Relaxed structures from a DFT study of N on O's site in amorphous Ga-Zn oxide (Ga:Zn = 5:1)

They can include metastable forms and reference structures, such as a clean host or a free molecule. Learned potentials proposed many of the starting structures, and made any amorphous part.

A periodic cell (Ga60NO101Zn12, charge +1), relaxed in r2SCAN:
174
Lattice="12.7802 0 0 0 12.7802 0 0 0 12.7802" pbc="T T T"
O 3.034 11.323 0.01
O 9.893 12.488 0.044
Ga 9.282 10.671 0.204
Ga 0.626 7.92 0.342
O 3.153 1.432 0.436
O 0.742 2.519 0.351
O 10.923 4.358 0.414
Ga 5.106 8.501 0.408
Zn 8.221 7.346 0.515
O 0.424 9.778 0.51
O 5.856 12.681 0.538
Ga 11.757 2.708 0.737
O 6.878 4.025 0.807
Ga 4.067 12.691 0.809
O 2.685 4.805 0.888
O 9.396 8.979 0.968
O 8.441 1.534 1.104
Ga 1.578 10.963 1.231
Ga 5.837 5.481 1.311
O 4.718 6.992 1.322
O 2.108 7.566 1.303
Zn 2.426 2.998 1.411
N 12.084 7.205 1.567
O 8.234 11.582 1.801
Ga 11.367 5.427 1.858
Ga 9.606 0.23 1.964
O 11.144 1.482 1.98
Ga 7.605 2.883 2.024
Ga 3.219 6.149 2.037
O 5.426 9.464 2.004
Ga 10.476 8.142 2.139
O 7.267 6.503 2.156
O 1.215 12.503 2.216
Ga 6.693 12.722 2.168
O 12.247 3.932 2.506
O 10.928 11.679 2.451
O 9.925 6.368 2.584
O 2.443 9.948 2.612
O 3.962 12.225 2.569
O 4.669 4.969 2.726
Ga 12.308 0.108 2.789
O 6.319 1.721 2.754
O 12.72 7.231 2.929
O 8.798 3.874 3.002
Ga 1.644 8.281 3.005
Ga 4.219 10.436 2.978
Zn 6.296 8 3.172
O 2.25 2.467 3.373
Ga 8.405 5.664 3.488
Zn 7.903 10.568 3.531
Zn 2.574 0.391 3.602
O 9.094 0.943 3.681
Zn 10.127 2.605 3.712
Ga 0.415 2.969 3.732
O 2.547 6.75 3.677
O 10.77 9.007 3.75
O 6.418 11.801 3.753
O 7.939 8.747 3.968
Ga 10.755 10.864 4.114
O 12.521 1.334 4.191
Ga 5.656 1.866 4.47
Ga 5.184 5.265 4.478
O 0.829 8.963 4.548
O 5.185 7.18 4.599
O 12.305 11.604 4.689
O 4.735 3.4 4.806
O 7.006 5.083 4.786
Ga 12.057 8.019 4.793
O 4.485 10.145 4.793
O 4.45 0.549 4.991
O 1.065 4.111 5.042
O 9.206 11.205 4.961
Ga 2.893 3.324 5.055
O 10.96 3.577 5.181
O 9.086 6.537 5.18
Ga 8.521 0.292 5.336
Zn 1.199 10.638 5.307
Ga 1.996 6.332 5.359
Ga 5.465 11.732 5.444
O 1.817 12.504 5.386
Ga 9.009 8.413 5.454
O 7.14 1.846 5.562
O 0.104 6.472 5.551
Ga 4.409 8.439 5.689
Ga 12.71 0.293 5.845
Ga 12.243 4.776 5.811
O 3.327 5.108 5.922
O 10.847 8.375 6.216
Ga 7.969 5.63 6.312
O 2.689 7.809 6.253
O 7.158 12.07 6.31
O 9.858 0.976 6.455
O 2.732 2.18 6.465
Ga 3.178 0.356 6.553
O 12.633 1.912 6.795
Ga 10.838 2.651 6.842
O 8.085 9.125 6.928
Ga 7.046 2.901 7.035
O 4.449 11.89 7.089
O 8.496 4.105 7.179
O 1.042 10.115 7.216
O 5.029 8.871 7.27
O 11.866 12.197 7.366
O 11.738 4.375 7.509
Ga 7.908 10.894 7.484
O 5.613 4.029 7.582
O 7.115 6.634 7.615
Ga 3.797 4.585 7.688
Ga 1.786 8.524 7.68
Ga 1.341 2.194 7.869
Ga 11.286 8.037 8.002
Ga 6.597 8.475 8.042
O 2.013 0.427 8.098
Ga 10.344 0.206 8.201
O 0.287 7.527 8.308
Ga 12.509 10.802 8.327
O 2.257 3.84 8.361
O 7.54 2.107 8.594
O 10.309 2.157 8.585
O 9.21 11.544 8.624
Ga 6.19 5.494 8.748
O 6.584 10.466 8.739
Ga 5.044 11.498 8.806
O 4.404 5.895 8.873
O 10.403 6.675 8.873
O 11.15 9.641 8.884
Ga 11.566 5.272 9.089
Zn 8.783 3.559 9.187
O 2.562 8.206 9.296
O 0.378 2.55 9.606
Ga 2.044 12.21 9.629
O 5.191 0.311 9.735
O 3.434 10.97 9.663
O 5.871 7.949 9.778
O 8.439 8.697 9.784
Ga 6.605 1.414 9.947
O 0.623 11.078 9.912
O 11.217 0.276 9.961
O 7.415 5.042 10.018
Ga 9.606 10.201 9.986
Ga 11.415 2.193 10.096
Ga 1.498 3.96 10.066
O 0.36 5.404 10.06
Zn 8.816 6.828 10.087
Ga 1.208 7.099 10.082
Ga 4.079 7.449 10.093
O 10.557 4.155 10.179
O 2.366 0.752 10.827
Ga 6.899 9.213 10.864
O 7.882 0.614 11.003
Zn 3.938 1.856 11.008
O 5.68 2.666 10.952
O 2.765 6.335 10.97
O 2.855 3.524 11.162
O 0.237 7.988 11.347
Zn 12.707 9.945 11.345
O 5.633 10.574 11.309
Ga 3.822 10.384 11.361
O 10.818 10.53 11.451
O 8.231 10.575 11.468
O 8.472 3.276 11.56
Ga 6.673 4.06 11.638
Ga 11.362 12.389 11.665
Ga 9.753 4.606 11.825
O 3.883 8.612 11.781
Zn 6.817 11.994 11.757
O 10.886 1.964 11.915
O 9.139 6.302 11.932
Ga 3.484 5.022 12.01
Ga 9.002 1.509 12.123
O 5.301 5.284 12.145
Ga 1.438 0.99 12.387
O 6.763 8.241 12.454
O 0.203 12.437 12.484

A periodic cell (Ga60NO101Zn12, charge +1), relaxed in HSE06:
174
Lattice="12.7802 0 0 0 12.7802 0 0 0 12.7802" pbc="T T T"
O 3.048 11.32 0.016
O 9.899 12.484 0.054
Ga 9.298 10.671 0.2
O 3.146 1.422 0.441
O 0.736 2.511 0.357
O 10.938 4.371 0.402
Ga 0.615 7.923 0.352
Ga 5.107 8.49 0.412
Zn 8.224 7.362 0.503
O 0.443 9.781 0.509
O 5.848 12.665 0.564
Ga 11.754 2.715 0.727
O 6.857 4.012 0.812
Ga 4.061 12.691 0.826
O 2.694 4.801 0.883
O 9.414 8.986 0.97
O 8.452 1.541 1.108
Ga 1.609 10.939 1.247
Ga 5.832 5.476 1.305
O 4.705 6.974 1.294
O 2.092 7.557 1.308
Zn 2.423 2.996 1.407
N 12.088 7.209 1.592
O 8.239 11.597 1.812
Ga 11.367 5.43 1.854
Ga 9.604 0.236 1.971
O 11.146 1.486 1.966
Ga 7.596 2.877 2.02
Ga 3.214 6.146 2.028
O 5.412 9.439 2.012
O 7.261 6.502 2.145
Ga 10.476 8.142 2.149
O 1.207 12.48 2.209
Ga 6.693 12.712 2.185
O 12.231 3.934 2.514
O 10.932 11.697 2.47
O 9.921 6.368 2.578
O 2.463 9.927 2.617
O 3.935 12.214 2.577
O 4.666 4.977 2.717
Ga 12.307 0.126 2.751
O 6.334 1.707 2.773
O 12.716 7.252 2.922
O 8.778 3.879 2.998
Ga 1.652 8.272 3.011
Ga 4.236 10.436 2.992
Zn 6.306 7.997 3.183
O 2.237 2.467 3.373
Ga 8.397 5.668 3.477
Zn 7.911 10.575 3.547
Zn 2.55 0.386 3.603
O 9.092 0.952 3.687
Zn 10.103 2.625 3.721
Ga 0.404 2.962 3.729
O 2.539 6.734 3.672
O 10.783 9.012 3.749
O 6.378 11.755 3.734
O 7.95 8.748 3.975
Ga 10.768 10.867 4.119
O 12.53 1.315 4.177
Ga 5.653 1.875 4.481
Ga 5.18 5.266 4.461
O 5.171 7.175 4.595
O 0.836 8.949 4.552
O 12.306 11.58 4.729
O 4.719 3.408 4.788
O 6.995 5.093 4.774
Ga 12.063 8.017 4.791
O 4.483 10.137 4.805
O 4.461 0.55 4.997
O 1.054 4.095 5.039
O 9.217 11.219 4.95
Ga 2.881 3.321 5.056
O 10.966 3.566 5.191
O 9.067 6.531 5.174
Ga 8.535 0.296 5.341
Zn 1.191 10.625 5.327
Ga 1.994 6.335 5.358
Ga 5.463 11.733 5.444
O 1.819 12.499 5.391
O 0.104 6.46 5.539
Ga 9.005 8.399 5.461
O 7.127 1.846 5.58
Ga 4.401 8.433 5.689
Ga 12.716 0.283 5.84
Ga 12.248 4.768 5.813
O 3.302 5.1 5.932
O 10.845 8.351 6.211
Ga 7.946 5.63 6.302
O 2.682 7.807 6.252
O 7.168 12.059 6.284
O 9.864 0.973 6.463
O 2.734 2.174 6.459
Ga 3.181 0.353 6.551
O 12.648 1.904 6.784
Ga 10.865 2.635 6.843
O 8.082 9.122 6.925
Ga 7.038 2.899 7.049
O 4.454 11.894 7.088
O 8.467 4.117 7.178
O 1.04 10.104 7.23
O 5.019 8.84 7.271
O 11.878 12.21 7.384
O 11.746 4.374 7.508
Ga 7.907 10.892 7.474
O 5.604 4.028 7.583
O 7.107 6.634 7.612
Ga 3.795 4.59 7.69
Ga 1.787 8.516 7.684
Ga 1.35 2.186 7.864
Ga 11.296 8.039 7.998
Ga 6.588 8.476 8.037
O 2.025 0.43 8.101
Ga 10.346 0.205 8.203
O 0.29 7.527 8.311
Ga 12.511 10.804 8.33
O 2.271 3.818 8.365
O 7.539 2.118 8.607
O 10.316 2.16 8.576
O 9.209 11.541 8.615
Ga 6.192 5.489 8.743
O 6.575 10.467 8.707
Ga 5.045 11.508 8.809
O 4.409 5.893 8.874
O 10.423 6.678 8.873
O 11.148 9.645 8.87
Ga 11.576 5.27 9.086
Zn 8.78 3.577 9.174
O 2.564 8.199 9.294
O 0.371 2.552 9.598
Ga 2.045 12.215 9.632
O 5.194 0.33 9.708
O 3.438 10.986 9.673
O 5.875 7.96 9.776
O 8.442 8.713 9.793
O 0.623 11.086 9.91
O 11.194 0.286 9.967
Ga 6.608 1.416 9.954
O 7.406 5.03 10.015
O 0.374 5.404 10.046
Ga 9.607 10.209 9.979
Ga 11.41 2.195 10.09
Ga 1.496 3.951 10.056
Zn 8.845 6.851 10.088
Ga 1.217 7.099 10.092
Ga 4.086 7.456 10.086
O 10.556 4.162 10.174
O 2.361 0.754 10.83
Ga 6.899 9.224 10.862
O 7.875 0.626 11.024
Zn 3.931 1.866 10.995
O 5.683 2.659 10.961
O 2.779 6.348 10.972
O 2.85 3.535 11.158
Zn 12.712 9.95 11.35
O 5.646 10.601 11.265
O 0.246 7.987 11.355
Ga 3.841 10.398 11.362
O 10.818 10.536 11.44
O 8.237 10.58 11.478
O 8.473 3.292 11.58
Ga 6.671 4.055 11.637
Ga 11.353 12.394 11.662
Ga 9.758 4.612 11.82
O 3.907 8.631 11.775
Zn 6.832 11.995 11.79
O 10.876 1.98 11.908
O 9.143 6.305 11.926
Ga 3.486 5.028 12.006
Ga 9.001 1.526 12.13
O 5.303 5.272 12.143
Ga 1.436 0.986 12.389
O 6.763 8.264 12.455
O 0.19 12.452 12.47

A periodic cell (Ga60O102Zn12), relaxed in r2SCAN:
174
Lattice="12.7802 0 0 0 12.7802 0 0 0 12.7802" pbc="T T T"
O 9.907 12.542 0.049
Ga 9.319 10.722 0.159
O 0.728 2.539 0.277
O 3.144 1.484 0.385
Ga 0.472 7.958 0.397
Ga 5.117 8.481 0.414
O 10.957 4.521 0.528
O 5.844 12.718 0.501
Zn 8.286 7.298 0.587
O 0.431 9.822 0.561
Ga 11.79 2.869 0.796
O 6.775 4.042 0.831
Ga 4.054 12.749 0.785
O 2.65 4.774 0.865
O 9.438 9.068 0.943
O 8.43 1.587 1.115
Ga 5.731 5.504 1.317
O 4.555 6.979 1.25
Ga 1.678 10.924 1.269
O 1.919 7.505 1.371
Zn 2.299 2.991 1.46
O 11.953 7.264 1.506
O 8.235 11.648 1.784
O 11.142 1.521 1.941
Ga 9.609 0.268 1.953
Ga 7.564 2.929 2.02
Ga 3.119 6.099 2.047
O 5.434 9.452 1.991
Ga 10.446 8.181 2.141
Ga 6.703 12.773 2.122
Ga 11.382 5.53 2.192
O 7.1 6.53 2.176
O 1.21 12.473 2.161
O 9.669 6.471 2.261
O 12.362 3.899 2.442
O 10.939 11.706 2.466
O 3.901 12.3 2.538
Ga 12.306 0.162 2.633
O 2.596 9.97 2.657
O 6.313 1.736 2.764
O 4.575 5.009 2.759
O 8.732 3.944 3.022
Ga 1.803 8.346 3.009
Ga 4.414 10.582 3.01
Zn 6.252 8.04 3.203
O 2.158 2.423 3.379
Ga 8.318 5.752 3.438
Zn 7.902 10.61 3.477
Zn 2.484 0.4 3.594
O 6.28 11.714 3.617
O 9.045 0.978 3.651
Zn 9.993 2.651 3.736
O 2.42 6.713 3.682
O 10.678 8.943 3.803
Ga 0.228 2.946 3.884
O 11.671 6.088 4.044
O 7.876 8.807 3.964
Ga 10.783 10.815 4.097
O 12.576 1.178 4.161
O 0.584 8.869 4.238
Ga 5.635 1.901 4.478
Ga 5.088 5.305 4.521
O 5.101 7.24 4.583
O 4.667 3.402 4.778
O 6.912 5.118 4.79
O 4.534 10.202 4.834
O 12.285 11.445 4.83
Ga 11.996 7.764 4.856
O 9.211 11.242 4.891
O 4.483 0.543 4.993
Ga 2.82 3.314 4.99
O 11.198 3.416 5.002
O 1.081 4.171 5.016
O 8.989 6.582 5.092
Zn 1.138 10.468 5.237
Ga 8.578 0.317 5.323
Ga 9.031 8.458 5.386
O 1.841 12.397 5.363
O 7.141 1.882 5.548
Ga 2.085 6.412 5.454
Ga 5.493 11.767 5.457
Ga 12.195 5.036 5.556
Ga 4.468 8.525 5.73
Ga 12.744 0.204 5.828
O 3.427 5.193 5.923
O 0.361 6.622 6.02
O 2.693 8.033 6.17
O 10.827 8.307 6.237
O 7.192 12.097 6.24
Ga 7.914 5.682 6.27
O 9.897 1.025 6.422
O 2.735 2.161 6.41
Ga 3.176 0.329 6.509
O 12.715 1.88 6.731
Ga 10.997 2.691 6.768
O 8.13 9.169 6.896
Ga 7.081 2.94 7.016
O 8.5 4.168 7.123
O 4.496 11.936 7.113
O 1.003 10.111 7.161
O 11.643 4.485 7.287
O 5.085 8.849 7.332
Ga 7.94 10.932 7.441
O 11.886 12.253 7.412
O 5.647 4.056 7.576
O 7.145 6.678 7.629
Ga 3.842 4.592 7.673
Ga 1.768 8.547 7.689
Ga 1.386 2.191 7.829
Ga 11.257 8.074 8.026
O 2.045 0.422 8.074
Ga 6.679 8.523 8.094
Ga 10.358 0.291 8.186
O 2.306 3.831 8.315
Ga 12.495 10.803 8.303
O 10.382 2.25 8.513
O 0.253 7.718 8.463
O 7.593 2.159 8.584
O 9.198 11.636 8.6
Ga 6.205 5.537 8.748
O 6.627 10.511 8.704
O 11.077 9.708 8.84
Ga 5.087 11.525 8.817
O 4.415 5.9 8.884
O 10.399 6.68 8.855
Ga 11.574 5.267 8.958
Zn 8.836 3.646 9.12
O 2.591 8.212 9.278
O 0.381 2.603 9.545
Ga 2.065 12.214 9.609
O 8.417 8.725 9.748
O 3.475 10.996 9.668
O 5.308 0.283 9.822
O 5.893 7.951 9.815
Ga 6.656 1.484 9.948
O 0.374 5.442 9.931
O 0.646 11.071 9.873
O 11.177 0.378 9.963
Ga 1.517 4.005 10.002
O 7.435 5.052 9.992
Ga 9.58 10.267 9.956
Ga 11.415 2.284 10.095
Zn 8.825 6.845 10.062
Ga 1.189 7.16 10.111
Ga 4.089 7.456 10.095
O 10.587 4.209 10.163
O 2.397 0.776 10.785
O 5.703 2.718 10.941
Ga 6.93 9.186 10.929
O 7.926 0.696 11.027
O 2.741 6.363 10.972
Zn 3.954 1.91 11.061
O 2.862 3.564 11.108
O 5.671 10.558 11.329
O 0.219 8.046 11.385
Zn 12.734 10.03 11.38
Ga 3.86 10.392 11.36
O 8.243 10.613 11.437
O 10.826 10.599 11.415
O 8.504 3.394 11.645
Ga 6.696 4.121 11.642
Ga 11.345 12.465 11.641
Zn 6.802 12.055 11.679
O 3.893 8.623 11.783
O 10.894 2.083 11.929
Ga 9.845 4.69 11.878
O 9.121 6.345 11.889
Ga 3.466 5.044 12.004
Ga 9.028 1.622 12.143
O 5.288 5.324 12.115
Ga 1.429 1.022 12.322
O 0.204 12.463 12.403
O 6.802 8.218 12.515
O 3.057 11.334 12.777

A periodic cell (Ga60NO101Zn12, net moment 1 μB), relaxed in r2SCAN:
174
Lattice="12.7802 0 0 0 12.7802 0 0 0 12.7802" pbc="T T T"
O 9.96 12.504 0.071
O 0.715 2.706 0.182
O 0.333 9.873 0.335
Ga 9.283 10.721 0.253
Ga 0.546 8.026 0.4
Ga 5.076 8.5 0.406
O 3.037 1.435 0.564
O 10.865 4.419 0.611
Zn 8.284 7.317 0.61
O 5.806 12.734 0.562
Ga 1.242 11.364 0.673
Ga 11.788 2.802 0.844
O 6.897 4.122 0.799
O 2.593 4.837 0.864
Ga 4.008 12.71 0.865
O 9.453 9.047 0.978
O 8.47 1.584 1.139
O 4.549 6.96 1.18
Ga 5.747 5.512 1.297
O 2.031 7.759 1.422
Zn 2.261 3.053 1.509
N 12.014 7.222 1.527
O 8.235 11.653 1.766
O 11.263 1.376 1.921
Ga 9.671 0.266 1.983
Ga 7.61 2.974 1.998
Ga 3.118 6.154 2.039
O 5.268 9.467 2.005
Ga 6.739 0.079 2.143
Ga 11.365 5.47 2.235
O 7.072 6.569 2.189
Ga 10.464 8.178 2.202
O 1.159 12.34 2.214
O 9.654 6.469 2.26
O 12.363 3.846 2.47
O 10.89 11.61 2.516
O 3.934 12.207 2.62
O 6.305 1.846 2.716
O 4.572 5.023 2.721
Ga 12.292 0.019 2.838
O 8.718 3.974 3.072
Ga 1.724 8.31 3.15
Ga 4.221 10.463 3.129
Zn 6.186 8.078 3.199
O 2.136 2.392 3.395
Ga 8.289 5.792 3.443
Zn 7.901 10.655 3.508
Zn 2.476 0.36 3.566
O 2.253 6.574 3.647
O 2.546 9.869 3.567
O 9.112 0.969 3.683
O 6.597 12.065 3.805
Zn 9.85 2.696 3.942
Ga 0.209 2.906 3.913
O 10.48 8.903 3.909
O 7.756 8.865 3.988
O 11.576 5.99 4.117
O 0.301 8.772 4.152
Ga 10.786 10.751 4.178
O 12.56 1.166 4.251
Ga 5.667 1.929 4.454
Ga 5.068 5.305 4.496
O 4.995 7.237 4.526
O 4.655 3.412 4.749
O 12.357 11.455 4.719
O 6.885 5.146 4.8
O 4.923 10.185 4.843
Ga 11.89 7.655 4.939
O 4.529 0.58 5.018
Ga 2.817 3.283 4.997
O 9.231 11.215 4.991
O 11.191 3.374 5.073
O 1.066 4.108 5.066
O 8.944 6.62 5.083
Zn 1.251 10.412 5.053
Ga 8.567 0.285 5.335
Ga 8.977 8.496 5.359
O 1.868 12.439 5.366
O 7.184 1.922 5.513
Ga 2.072 6.37 5.459
Ga 5.603 11.843 5.474
Ga 12.199 4.972 5.617
Ga 4.469 8.547 5.712
Ga 0.031 0.164 5.866
O 3.418 5.174 5.945
O 0.351 6.565 6.056
O 2.66 8.04 6.085
Ga 7.91 5.689 6.272
O 10.777 8.265 6.312
O 7.232 12.177 6.396
Ga 3.215 0.335 6.497
O 9.877 1.024 6.467
O 2.778 2.172 6.45
O 12.733 1.831 6.814
Ga 11.02 2.637 6.825
O 8.085 9.162 6.907
Ga 7.125 2.921 7.018
O 1.001 10.08 7.047
O 8.512 4.183 7.134
O 4.5 11.902 7.089
O 11.656 4.435 7.351
O 4.992 8.704 7.376
O 11.85 12.181 7.352
Ga 7.956 10.914 7.487
O 5.673 4.013 7.587
O 7.156 6.67 7.645
Ga 1.775 8.536 7.64
Ga 3.868 4.563 7.674
Ga 1.425 2.173 7.859
O 2.064 0.398 8.072
Ga 11.259 8.043 8.072
Ga 6.629 8.507 8.082
Ga 10.374 0.257 8.203
Ga 12.527 10.758 8.229
O 2.365 3.783 8.379
O 0.273 7.722 8.469
O 7.663 2.134 8.576
O 10.404 2.215 8.571
Ga 6.24 5.493 8.74
O 6.599 10.481 8.71
O 9.219 11.604 8.651
Ga 5.086 11.54 8.798
O 4.456 5.864 8.889
O 10.424 6.656 8.93
O 11.141 9.677 8.914
Ga 11.587 5.236 9.005
Zn 8.875 3.629 9.147
O 2.616 8.162 9.224
O 0.44 2.543 9.627
Ga 2.064 12.19 9.598
O 5.283 0.373 9.7
O 3.488 10.996 9.657
O 5.921 7.952 9.834
O 8.451 8.732 9.807
O 0.658 11.03 9.823
Ga 6.736 1.445 9.935
O 0.419 5.401 9.914
O 11.262 0.329 9.961
Ga 1.554 3.973 10.048
O 7.473 5.052 10.001
Ga 9.583 10.265 10.001
Ga 11.454 2.249 10.129
Zn 8.825 6.841 10.1
Ga 1.246 7.1 10.072
Ga 4.119 7.436 10.062
O 10.629 4.179 10.219
O 2.494 0.756 10.764
Zn 4.063 1.871 10.755
O 5.776 2.711 10.891
O 2.789 6.309 10.942
Ga 6.931 9.203 10.946
O 7.932 0.639 11.067
Zn 12.583 9.777 11.094
O 2.892 3.472 11.163
O 5.665 10.598 11.328
O 0.266 7.919 11.378
Ga 3.855 10.402 11.354
O 10.84 10.592 11.409
O 8.242 10.611 11.503
O 8.53 3.336 11.605
Ga 6.734 4.114 11.627
Ga 11.38 12.424 11.647
O 3.887 8.628 11.742
Zn 6.821 12.033 11.811
O 10.921 2.003 11.944
Ga 9.838 4.66 11.914
O 9.116 6.319 11.927
Ga 3.478 5.002 12.02
O 5.293 5.267 12.115
Ga 1.523 1.284 12.206
Ga 9.057 1.583 12.156
O 0.326 12.601 12.337
O 6.787 8.262 12.552
O 3.018 11.341 12.761

A periodic cell (Ga60NO101Zn12, net moment 1 μB), relaxed in HSE06:
174
Lattice="12.7802 0 0 0 12.7802 0 0 0 12.7802" pbc="T T T"
O 9.97 12.495 0.078
O 0.712 2.691 0.183
O 0.348 9.867 0.322
Ga 9.279 10.726 0.264
Ga 0.543 8.023 0.397
Ga 5.073 8.495 0.412
O 3.034 1.421 0.564
O 10.877 4.427 0.601
Zn 8.283 7.333 0.598
O 5.8 12.722 0.583
Ga 1.244 11.36 0.662
Ga 11.788 2.807 0.839
O 6.875 4.111 0.805
O 2.606 4.834 0.862
Ga 4.005 12.703 0.877
O 9.458 9.055 0.987
O 8.485 1.594 1.141
O 4.54 6.953 1.166
Ga 5.741 5.511 1.297
O 2.012 7.744 1.431
Zn 2.263 3.047 1.498
N 12.002 7.223 1.522
O 8.239 11.666 1.77
O 11.268 1.371 1.903
Ga 9.671 0.275 1.987
Ga 7.601 2.968 1.994
Ga 3.115 6.154 2.034
O 5.249 9.453 2.014
Ga 6.735 0.068 2.158
Ga 11.361 5.469 2.235
O 7.07 6.571 2.179
Ga 10.453 8.172 2.212
O 1.145 12.324 2.204
O 9.654 6.465 2.27
O 12.345 3.84 2.472
O 10.889 11.622 2.53
O 3.911 12.191 2.623
O 6.319 1.833 2.731
O 4.572 5.037 2.72
Ga 12.288 0.029 2.818
O 8.692 3.975 3.074
Ga 4.218 10.457 3.142
Zn 6.189 8.077 3.209
Ga 1.725 8.301 3.155
O 2.126 2.388 3.389
Ga 8.279 5.794 3.439
Zn 7.913 10.66 3.521
Zn 2.453 0.352 3.561
O 2.265 6.573 3.65
O 2.549 9.851 3.579
O 9.108 0.973 3.692
O 6.57 12.03 3.792
Ga 0.201 2.896 3.906
O 10.483 8.905 3.91
Zn 9.809 2.715 3.976
O 7.763 8.866 3.993
O 11.575 5.981 4.119
O 12.564 1.155 4.241
O 0.3 8.752 4.152
Ga 10.797 10.749 4.178
Ga 5.667 1.936 4.463
Ga 5.059 5.309 4.493
O 4.993 7.238 4.534
O 4.641 3.414 4.728
O 12.358 11.442 4.739
O 6.871 5.158 4.799
Ga 11.893 7.64 4.942
O 4.911 10.185 4.856
O 4.54 0.582 5.021
Ga 2.809 3.271 4.988
O 9.245 11.219 4.985
O 11.189 3.362 5.08
O 1.061 4.092 5.055
O 8.927 6.617 5.081
Zn 1.246 10.399 5.056
Ga 8.59 0.277 5.342
Ga 8.977 8.487 5.361
O 1.87 12.438 5.369
O 7.173 1.927 5.53
Ga 2.077 6.37 5.458
Ga 5.604 11.844 5.475
Ga 12.204 4.959 5.612
Ga 4.462 8.546 5.713
Ga 0.036 0.157 5.86
O 3.413 5.17 5.947
O 0.355 6.548 6.046
O 2.66 8.031 6.096
Ga 7.891 5.694 6.27
O 10.777 8.244 6.309
O 2.78 2.166 6.44
O 7.246 12.164 6.377
Ga 3.22 0.334 6.49
O 9.883 1.02 6.475
O 12.746 1.824 6.805
Ga 11.041 2.628 6.83
O 8.086 9.162 6.907
Ga 7.117 2.925 7.03
O 8.49 4.194 7.135
O 1.002 10.071 7.054
O 4.511 11.917 7.09
O 11.659 4.432 7.348
O 4.991 8.695 7.371
O 11.864 12.189 7.362
Ga 7.957 10.912 7.486
O 5.667 4.016 7.592
O 7.148 6.673 7.646
Ga 1.777 8.533 7.645
Ga 3.868 4.572 7.674
Ga 1.435 2.167 7.85
O 2.077 0.403 8.072
Ga 11.271 8.04 8.067
Ga 6.621 8.511 8.076
Ga 10.383 0.254 8.206
Ga 12.532 10.758 8.227
O 2.38 3.766 8.378
O 0.281 7.712 8.465
O 7.658 2.149 8.588
O 10.412 2.211 8.567
O 9.226 11.598 8.645
Ga 6.241 5.493 8.74
O 6.593 10.488 8.69
Ga 5.09 11.556 8.801
O 4.459 5.869 8.887
O 10.443 6.657 8.929
O 11.148 9.674 8.9
Ga 11.596 5.232 9.002
Zn 8.872 3.645 9.137
O 2.615 8.163 9.226
O 0.431 2.549 9.611
Ga 2.067 12.198 9.595
O 5.287 0.392 9.687
O 3.494 11.015 9.663
O 5.921 7.969 9.831
O 8.455 8.747 9.821
O 0.665 11.034 9.815
Ga 6.737 1.455 9.945
O 0.432 5.397 9.902
O 11.252 0.334 9.969
Ga 1.554 3.962 10.035
O 7.464 5.05 10.003
Ga 9.589 10.268 10
Ga 11.452 2.248 10.126
Zn 8.85 6.86 10.102
Ga 1.253 7.096 10.074
Ga 4.123 7.448 10.055
O 10.627 4.182 10.212
Zn 4.057 1.883 10.743
O 2.481 0.768 10.758
O 5.777 2.712 10.901
O 2.802 6.326 10.945
Ga 6.929 9.218 10.944
O 7.928 0.656 11.083
Zn 12.589 9.774 11.088
O 2.889 3.488 11.156
O 5.675 10.623 11.298
O 0.272 7.911 11.378
Ga 3.87 10.416 11.352
O 10.847 10.592 11.395
O 8.248 10.617 11.515
O 8.529 3.353 11.624
Ga 6.731 4.115 11.63
Ga 11.376 12.417 11.646
O 3.906 8.649 11.742
Zn 6.833 12.039 11.832
O 10.912 2.015 11.938
Ga 9.844 4.665 11.91
O 9.125 6.323 11.924
Ga 3.479 5.012 12.016
O 5.293 5.262 12.12
Ga 1.522 1.27 12.212
Ga 9.058 1.601 12.159
O 0.324 12.594 12.332
O 6.781 8.283 12.55
O 3.02 11.349 12.754
